Relaxed surfaces of CdZnI4 (I41cd)

Miller indices refer to the conventional cell with roughly a = 12.4 Å, c = 24.2 Å. A slab's termination, or an adsorbate's site, needn't be the most stable one. Unless it was free, the lattice is the bulk crystal's, which may come from another functional.

A (100) slab (16 Cd, 64 I and 16 Zn atoms), relaxed in r2SCAN+rVV10:
96
Lattice="12.2982 0 0 0 24.5139 0 0 0 26.9297" pbc="T T F"
I 9.006 3.074 7.115
I 3.293 15.331 7.115
I 6.113 6.099 7.24
I 0.011 12.068 7.189
I 6.185 18.356 7.24
I 12.287 24.325 7.189
I 9.538 9.109 7.287
I 2.761 21.366 7.287
Cd 10.61 1.579 8.646
Cd 1.688 13.836 8.646
Cd 7.826 7.658 8.922
Zn 10.902 10.733 8.89
Cd 4.472 19.915 8.922
Zn 1.396 22.99 8.89
Zn 5.106 5.033 9.295
Zn 7.192 17.29 9.295
I 0.002 3.254 10.219
I 9.189 12.193 10.232
I 12.296 15.511 10.219
I 3.109 24.45 10.232
I 3.013 6.088 10.264
I 6.129 9.42 10.267
I 9.285 18.345 10.264
I 6.169 21.677 10.267
I 3.177 12.179 10.441
I 9.122 24.436 10.441
I 6.155 3.043 10.459
I 0.012 9.175 10.473
I 6.144 15.3 10.459
I 12.286 21.432 10.473
I 9.329 6.003 10.576
I 2.969 18.26 10.576
Cd 1.413 1.512 11.836
Cd 10.885 13.769 11.836
Cd 4.632 7.756 11.929
Zn 1.552 10.777 11.869
Cd 7.666 20.013 11.929
Zn 10.746 23.034 11.869
Zn 7.674 4.581 12.009
Zn 4.625 16.838 12.009
I 9.242 3.064 13.419
I 0.03 6.061 13.375
I 9.096 9.265 13.389
I 6.283 12.199 13.372
I 3.057 15.321 13.419
I 12.269 18.318 13.375
I 3.202 21.521 13.389
I 6.015 24.456 13.372
I 3.093 3.064 13.511
I 2.947 9.265 13.541
I 9.206 15.321 13.511
I 9.351 21.521 13.541
I 6.179 6.061 13.555
I 0.134 12.199 13.558
I 6.12 18.318 13.555
I 12.164 24.456 13.558
Zn 1.525 4.581 14.921
Zn 10.774 16.838 14.921
Cd 10.781 7.756 15.001
Cd 1.517 20.013 15.001
Cd 7.563 1.512 15.093
Zn 7.701 10.777 15.061
Cd 4.736 13.769 15.093
Zn 4.597 23.034 15.061
I 3.18 6.003 16.354
I 9.118 18.26 16.354
I 0.006 3.043 16.471
I 6.161 9.175 16.456
I 9.326 12.179 16.488
I 12.293 15.3 16.471
I 6.137 21.432 16.456
I 2.973 24.436 16.488
I 6.151 3.254 16.711
I 9.162 6.088 16.666
I 12.278 9.42 16.663
I 3.04 12.193 16.697
I 6.147 15.511 16.711
I 3.136 18.345 16.666
I 0.02 21.677 16.663
I 9.258 24.45 16.697
Zn 11.256 5.033 17.635
Zn 1.043 17.29 17.635
Cd 1.677 7.658 18.007
Zn 4.753 10.733 18.04
Cd 10.622 19.915 18.007
Zn 7.545 22.99 18.04
Cd 4.461 1.579 18.284
Cd 7.837 13.836 18.284
I 3.389 9.109 19.642
I 8.91 21.366 19.642
I 12.262 6.099 19.69
I 6.16 12.068 19.741
I 0.036 18.356 19.69
I 6.138 24.325 19.741
I 2.857 3.074 19.815
I 9.442 15.331 19.815

A (100) slab (16 Cd, 64 I and 16 Zn atoms), relaxed in r2SCAN+rVV10:
96
Lattice="12.2982 0 0 0 24.5139 0 0 0 26.8597" pbc="T T F"
I 12.199 12.11 7.131
I 0.099 24.367 7.131
I 6.159 6.047 7.152
I 6.139 18.304 7.152
I 3.231 3.002 7.287
I 9.412 9.18 7.266
I 9.067 15.259 7.287
I 2.886 21.437 7.266
Zn 4.6 4.548 8.689
Zn 7.698 16.805 8.689
Cd 7.643 7.635 8.856
Zn 10.76 10.706 8.882
Cd 4.655 19.892 8.856
Zn 1.538 22.963 8.882
Cd 11.208 1.152 9.202
Cd 1.09 13.409 9.202
I 2.997 6.129 10.114
I 9.302 18.386 10.114
I 12.293 3.388 10.273
I 6.148 9.48 10.317
I 9.185 12.228 10.289
I 0.005 15.645 10.273
I 6.151 21.737 10.317
I 3.113 24.485 10.289
I 6.14 3.131 10.377
I 0.042 9.223 10.369
I 3.219 12.187 10.394
I 6.158 15.388 10.377
I 12.256 21.48 10.369
I 9.079 24.444 10.394
I 9.311 6.127 10.524
I 2.988 18.384 10.524
Cd 4.583 7.663 11.777
Cd 7.716 19.92 11.777
Cd 1.526 1.631 11.896
Zn 7.587 4.672 11.869
Zn 1.562 10.731 11.875
Cd 10.772 13.888 11.896
Zn 4.712 16.929 11.869
Zn 10.736 22.988 11.875
I 9.255 3.218 13.328
I 0.057 6.162 13.345
I 3.043 15.475 13.328
I 12.241 18.419 13.345
I 5.959 0.046 13.396
I 9.157 9.287 13.383
I 6.34 12.303 13.396
I 3.141 21.544 13.383
I 12.108 0.046 13.463
I 3.106 3.218 13.531
I 6.206 6.162 13.514
I 3.008 9.287 13.477
I 0.191 12.303 13.463
I 9.192 15.475 13.531
I 6.092 18.419 13.514
I 9.29 21.544 13.477
Cd 7.675 1.631 14.964
Zn 1.438 4.672 14.991
Zn 7.711 10.731 14.984
Cd 4.623 13.888 14.964
Zn 10.861 16.929 14.991
Zn 4.587 22.988 14.984
Cd 10.732 7.663 15.083
Cd 1.567 19.92 15.083
I 3.162 6.127 16.335
I 9.137 18.384 16.335
I 12.289 3.131 16.483
I 6.191 9.223 16.491
I 12.297 9.48 16.543
I 9.368 12.187 16.465
I 0.009 15.388 16.483
I 6.107 21.48 16.491
I 0.002 21.737 16.543
I 2.93 24.444 16.465
I 6.144 3.388 16.586
I 3.036 12.228 16.571
I 6.155 15.645 16.586
I 9.262 24.485 16.571
I 9.146 6.129 16.746
I 3.153 18.386 16.746
Cd 5.059 1.152 17.658
Cd 7.239 13.409 17.658
Cd 1.494 7.635 18.004
Zn 4.611 10.706 17.978
Cd 10.804 19.892 18.004
Zn 7.687 22.963 17.978
Zn 10.75 4.548 18.171
Zn 1.549 16.805 18.171
I 9.38 3.002 19.573
I 3.263 9.18 19.594
I 2.918 15.259 19.573
I 9.036 21.437 19.594
I 0.01 6.047 19.708
I 6.05 12.11 19.729
I 12.288 18.304 19.708
I 6.248 24.367 19.729

A (112) slab (16 Cd, 64 I and 16 Zn atoms), relaxed in r2SCAN+rVV10 with the first 46 atoms held:
96
Lattice="15.0285 0 0 0 17.3923 0 0 0 26.7083" pbc="T T F"
Cd 3.754 15.193 10.637
Cd 11.268 15.244 10.637
Cd 11.216 2.149 10.71
Cd 3.702 10.896 10.71
I 5.073 0.106 11.539
I 1.199 2.005 11.495
I 8.713 11.039 11.495
I 12.587 12.939 11.539
I 8.676 6.426 11.556
I 1.161 6.618 11.556
I 1.123 15.249 11.61
I 8.638 15.188 11.61
I 12.688 0 11.7
I 8.592 2.133 11.666
I 5.174 4.348 11.7
I 12.504 4.454 11.657
I 4.989 8.591 11.657
I 12.688 8.696 11.7
I 1.078 10.911 11.666
I 5.174 13.044 11.7
Cd 2.484 4.303 12.426
Cd 9.999 8.741 12.426
Zn 12.475 4.308 14.282
Zn 4.961 8.737 14.282
I 13.786 6.481 14.937
I 6.272 6.563 14.937
I 13.747 2.144 14.999
I 6.233 10.901 14.999
I 2.47 0 15.113
I 6.195 2.27 15.052
I 9.984 4.348 15.113
I 2.47 8.696 15.113
I 13.709 10.774 15.052
I 9.984 13.044 15.113
I 2.576 13.116 15.058
I 6.15 15.049 15.108
I 13.664 15.387 15.108
I 10.09 17.32 15.058
I 2.454 4.276 15.231
I 9.968 8.768 15.231
Zn 3.758 2.118 15.977
Zn 11.273 10.926 15.977
Cd 14.968 13.089 16.014
Zn 11.226 15.162 16.043
Zn 3.711 15.274 16.043
Cd 7.453 17.348 16.014
I 3.759 15.216 7.799
I 11.274 15.221 7.799
Zn 9.999 0.004 7.868
I 15.018 0.068 7.941
I 3.677 2.12 7.9
I 11.237 2.203 7.873
I 7.546 4.479 7.928
I 0.031 8.565 7.928
I 3.723 10.841 7.873
I 11.191 10.924 7.9
Zn 2.484 13.04 7.868
I 7.503 12.976 7.941
I 11.123 6.349 7.998
I 3.609 6.695 7.998
I 7.469 0.014 8.054
I 14.975 4.31 8.066
I 7.461 8.734 8.066
I 14.983 13.03 8.054
Zn 1.187 2.082 8.841
Zn 8.701 10.963 8.841
Cd 4.913 4.396 8.92
Zn 1.177 6.413 8.947
Zn 8.691 6.631 8.947
Cd 12.428 8.649 8.92
Zn 0.012 13.091 10.71
Zn 7.526 17.346 10.71
Zn 10.083 4.384 17.74
Cd 13.826 6.393 17.73
Cd 6.311 6.651 17.73
Zn 2.569 8.66 17.74
Cd 13.827 1.998 17.836
Cd 6.313 11.046 17.836
I 3.66 2.335 18.611
I 7.599 4.306 18.621
I 0.085 8.738 18.621
I 11.175 10.709 18.611
I 11.132 2.228 18.742
I 3.672 6.497 18.697
I 11.186 6.547 18.697
I 3.618 10.817 18.742
I 3.616 15.003 18.656
I 11.13 15.434 18.656
Cd 12.468 13.089 18.843
I 7.549 13.234 18.801
I 0.034 17.202 18.801
Cd 4.954 17.348 18.843
I 7.665 0.082 18.852
I 0.119 4.273 18.912
I 7.633 8.771 18.912
I 0.151 12.963 18.852

A (101) slab (8 Cd, 32 I and 8 Zn atoms), relaxed in r2SCAN+rVV10 with the first 27 atoms held:
48
Lattice="12.2982 0 0 -6.1491 13.7129 0 0 0 29.7393" pbc="T T F"
Cd 4.662 10.259 12.09
I 6.102 1.332 12.686
I -2.985 8.17 12.725
I -0.047 1.252 12.846
I 2.985 8.128 12.808
Zn 4.623 6.192 13.428
Zn -1.469 13.013 13.499
I 3.2 4.124 14.214
I 9.349 4.146 14.171
I 0 10.942 14.168
I 6.149 11.148 14.271
Cd 7.7 1.995 14.894
Cd 7.637 8.868 14.862
I -0.148 6.807 15.431
I -3.165 13.689 15.38
I 6.001 6.725 15.594
I 3.165 13.556 15.645
Zn 1.469 11.644 16.227
Zn -1.526 4.752 16.298
I 3.098 9.669 16.828
I 0 2.707 16.916
I 6.149 2.913 17.019
I -3.051 9.556 17.053
Cd 4.598 0.661 17.554
Cd 1.488 7.501 17.586
I 3.164 5.37 18.304
I 0.047 12.208 18.343
I -0.132 4.034 7.199
Zn 0.987 2.258 8.608
I 8.936 6.856 8.61
I 6.088 13.669 8.745
Cd -1.739 4.794 9.501
I 3.092 2.737 9.903
I 6.273 9.569 9.896
I 9.047 2.542 10.112
Zn 10.71 0.654 10.853
Zn 7.651 7.547 10.861
I 0.056 5.783 11.348
I 2.964 12.364 11.256
I 6.117 5.482 11.384
Cd 1.453 3.527 12.19
I 9.157 5.351 18.182
Zn 1.47 3.493 18.981
I 2.815 1.272 19.59
I 0.078 8.331 19.814
Cd -1.646 6.183 20.511
I 0.082 3.957 21.074
I 8.898 6.716 22.43

A (110) slab (16 Cd, 64 I and 16 Zn atoms), relaxed in r2SCAN+rVV10 with the first 68 atoms held:
96
Lattice="15.0285 0 0 -4.9646 14.1848 0 0 0 36.3316" pbc="T T F"
I 5.14 12.435 11.538
Cd 7.521 7.961 11.689
I 10.158 8.916 11.716
Zn 7.609 13.33 11.684
I -1.297 8.867 13.649
I 11.225 5.327 13.721
I 1.307 1.946 13.777
Zn 3.779 7.932 13.762
I 1.191 12.365 13.787
I 8.705 12.365 13.848
Cd -3.693 13.338 13.792
Cd 3.821 13.338 13.843
I 8.821 1.946 13.858
I 3.711 5.327 13.914
Zn 11.293 7.932 13.874
I 6.218 8.867 13.987
I 7.539 5.225 15.886
Cd 0.006 7.961 15.947
I 2.644 8.916 15.92
I 5.02 1.77 15.992
Zn 7.51 2.6 16.032
Cd 12.548 4.456 16.037
I 0.209 5.183 15.992
I 10.052 8.862 15.992
I 5.241 12.275 15.992
Zn 0.094 13.33 15.951
I 12.518 1.652 16.064
I -2.374 12.435 16.097
I 8.781 12.48 17.997
I 1.23 1.83 18.07
Zn 11.34 7.998 18.11
I 6.3 8.976 18.135
I 1.145 12.309 18.125
Cd 3.769 13.265 18.14
Zn 13.822 0.905 18.222
I 8.783 1.884 18.196
I 3.627 5.216 18.207
Cd 6.251 6.172 18.191
I 11.263 5.387 18.335
I -1.252 8.922 18.262
I 0.108 5.343 20.234
I 12.534 1.77 20.34
I 7.724 5.183 20.34
I 10.036 8.744 20.268
I 2.538 8.862 20.34
Zn 5.028 9.692 20.299
Cd 10.066 11.549 20.295
I -2.273 12.275 20.34
Cd 2.489 0.869 20.385
I 5.126 1.824 20.412
Zn 2.577 6.237 20.38
I 5.057 12.318 20.445
I 8.7 1.775 22.345
I 1.229 12.419 22.418
Zn 13.775 0.839 22.458
I 3.673 5.273 22.544
I 11.187 5.273 22.484
Cd -1.211 6.245 22.539
Cd 6.303 6.245 22.488
I 6.339 9.038 22.473
Zn 6.261 0.839 22.57
I -1.175 9.038 22.555
I 8.743 12.419 22.61
I 1.186 1.775 22.683
Cd 10.003 0.869 24.643
I 12.64 1.824 24.616
Zn 10.091 6.237 24.647
I 7.623 5.343 24.794
I -2.499 12.546 6.947
Cd -3.608 13.282 9.24
I 6.232 8.96 9.345
I 1.102 2.011 9.375
I 3.631 5.373 9.388
I 8.664 12.483 9.486
Zn 4.149 7.72 10.08
I 7.667 5.203 11.448
I 4.996 1.519 11.485
Zn -0.01 1.947 11.607
I -2.348 12.322 11.576
Cd 5.036 4.172 11.672
I 2.536 8.921 11.654
I 12.48 1.799 11.787
I 9.998 8.892 24.545
I 5.019 1.828 24.678
Zn -2.492 9.039 24.724
Cd 2.554 11.265 24.66
I 0.134 5.229 24.755
I 2.514 8.611 24.846
I 5.184 12.295 24.884
Zn 6.631 0.628 26.252
I 11.147 5.391 26.845
I 1.148 12.466 26.943
I 8.714 1.868 26.986
I -1.38 9.104 26.957
Cd -1.125 6.189 27.092
I -0.017 5.453 29.384

A (211) slab (16 Cd, 64 I and 16 Zn atoms), relaxed in r2SCAN+rVV10 with the first 55 atoms held:
96
Lattice="15.0285 0 0 -0.0674 22.9858 0 0 0 30.0018" pbc="T T F"
I 8.676 9.059 11.9
I 8.677 20.506 11.882
I 1.201 20.408 11.979
Zn 10.023 15.552 12.353
Zn 6.241 21.304 12.372
I 0.094 4.904 12.577
I 7.555 16.435 12.557
I 7.502 4.927 12.665
I 0.142 16.543 12.715
Cd 1.219 0.039 12.988
Cd 12.485 5.778 12.964
I 6.231 0.82 13.152
I 13.786 12.167 13.231
I 13.624 0.93 13.335
I 6.272 12.137 13.306
I 4.989 8.334 13.943
I 4.952 19.703 14.006
I 12.688 8.333 14.057
I 12.573 19.625 14.052
Cd 6.236 14.727 14.349
Cd 13.75 14.747 14.302
Cd 9.999 8.988 14.373
Cd 9.936 20.52 14.388
I 3.751 4.01 14.606
I 11.227 4.012 14.743
I 3.606 15.649 14.665
I 11.12 15.626 14.721
Zn 8.79 4.926 14.952
Zn 4.961 10.708 15.071
I 2.47 11.492 15.348
I 10.206 0.123 15.398
I 2.507 0.044 15.48
I 9.968 11.574 15.459
Cd 7.516 0.812 15.631
Cd 3.702 6.585 15.718
I 1.118 18.94 15.86
I 8.713 7.257 16.148
I 1.078 7.464 16.094
I 8.632 18.812 16.173
Zn 2.478 2.529 16.338
Zn 2.509 13.937 16.303
Zn 6.194 19.762 16.319
Zn 13.708 19.72 16.422
I 15.016 3.282 16.689
I 7.486 3.419 16.667
I 7.656 14.898 16.74
I 0.041 14.71 16.777
I 13.709 10.651 17.248
I 6.233 10.553 17.345
I 13.64 22.189 17.267
I 6.126 22.116 17.445
Zn 0.027 5.696 17.72
Zn 11.273 11.449 17.739
I 5.058 18.035 17.944
I 12.467 18.058 18.031
I 2.316 3.458 6.935
I 1.122 22.083 7.891
I 14.951 18.227 8.5
Cd 1.288 1.847 8.779
I 13.491 2.452 9.18
I 13.72 13.95 9.218
Zn 0.01 20.602 9.668
I 12.481 21.278 10.064
I 11.136 5.768 10.406
Cd 13.708 16.596 10.38
I 11.007 17.255 10.617
Zn 13.213 0.629 10.866
I 2.65 1.682 11.239
Zn 12.51 13.035 11.242
I 9.973 13.104 11.326
Zn 9.098 6.582 11.608
I 4.975 6.584 18.184
Cd 2.403 18.998 18.389
Cd 6.251 13.134 18.538
I 11.208 13.949 18.498
I 3.638 2.463 18.643
I 3.574 14.079 18.651
I 9.905 9.917 19.376
I 2.648 9.723 19.477
I 2.592 21.511 19.503
Cd 0.174 10.662 19.716
Cd 14.931 22.389 19.845
Cd 3.33 5.018 19.934
I 0.513 5.896 20.14
I 1.132 17.18 20.101
Zn 13.76 18.183 20.338
I 14.774 1.882 20.795
I 0.129 13.243 20.88
I 7.467 13.269 20.91
Cd 12.529 14.084 20.971
Zn 11.49 10.51 21.289
I 13.547 9.093 21.53
I 13.612 20.48 21.479
I 12.319 16.671 21.963
I 4.146 5.043 22.459
I 11.076 12.458 22.828
